Relaxed surfaces of Cs2BrCl5 (P21/m)

Miller indices refer to the conventional cell with roughly a = 9.8 Å, b = 6.2 Å, c = 8.7 Å, beta = 90.5°. A slab's termination, or an adsorbate's site, needn't be the most stable one. Unless it was free, the lattice is the bulk crystal's, which may come from another functional.

A (100) slab (4 Br, 20 Cl and 8 Cs atoms), relaxed in r2SCAN+rVV10:
32
Lattice="6.2589 0 0 0 8.9769 0 0 0 36.6612" pbc="T T F"
Cl 4.694 2.457 8.142
Br 4.694 3.995 9.828
Cl 1.565 1.185 10.496
Cs 4.694 8.957 10.619
Cl 4.694 5.74 11.737
Cs 1.565 4.269 11.931
Cl 1.565 8.681 12.351
Cl 4.694 2.405 13.13
Cl 1.565 7.22 14.068
Cl 4.694 0.922 14.798
Cs 4.694 5.362 15.193
Cl 1.565 3.9 15.342
Cs 1.565 0.776 16.584
Cl 4.694 8.376 16.653
Br 1.565 5.527 17.239
Cl 4.694 2.847 17.688
Cl 1.565 7.098 18.973
Br 4.694 4.417 19.423
Cl 1.565 1.569 20.008
Cs 4.694 0.192 20.078
Cl 4.694 6.045 21.319
Cs 1.565 4.583 21.468
Cl 1.565 0.046 21.863
Cl 4.694 2.725 22.594
Cl 1.565 7.54 23.531
Cl 4.694 1.264 24.31
Cs 4.694 5.676 24.73
Cl 1.565 4.205 24.924
Cs 1.565 0.988 26.042
Cl 4.694 8.76 26.165
Br 1.565 5.95 26.833
Cl 1.565 7.488 28.519

A (101) slab (4 Br, 20 Cl and 8 Cs atoms), relaxed in r2SCAN+rVV10:
32
Lattice="6.2589 0 0 0 12.8475 0 0 0 28.5732" pbc="T T F"
Cl 1.565 1.003 8.138
Cl 4.694 11.476 8.906
Cs 4.694 8.01 8.952
Cs 4.694 2.093 9.086
Cl 1.565 8.941 9.436
Cl 1.565 6.537 9.699
Cl 1.565 4.313 9.851
Br 1.565 0.798 10.547
Br 4.694 11.257 11.232
Cl 4.694 5.53 12.224
Cl 4.694 3.16 12.251
Cl 4.694 7.775 12.328
Cs 1.565 9.959 12.697
Cl 1.565 0.63 12.957
Cs 1.565 4.138 13.44
Cl 4.694 10.936 13.71
Cl 1.565 7.205 14.863
Cs 4.694 1.155 15.133
Cl 4.694 4.663 15.616
Cs 4.694 8.182 15.876
Cl 1.565 10.366 16.245
Cl 1.565 2.134 16.323
Cl 1.565 12.611 16.349
Br 1.565 6.884 17.341
Br 4.694 4.495 18.026
Cl 4.694 0.98 18.722
Cl 4.694 11.604 18.874
Cl 4.694 9.2 19.137
Cs 1.565 3.201 19.487
Cs 1.565 10.131 19.622
Cl 1.565 6.665 19.667
Cl 4.694 4.291 20.436
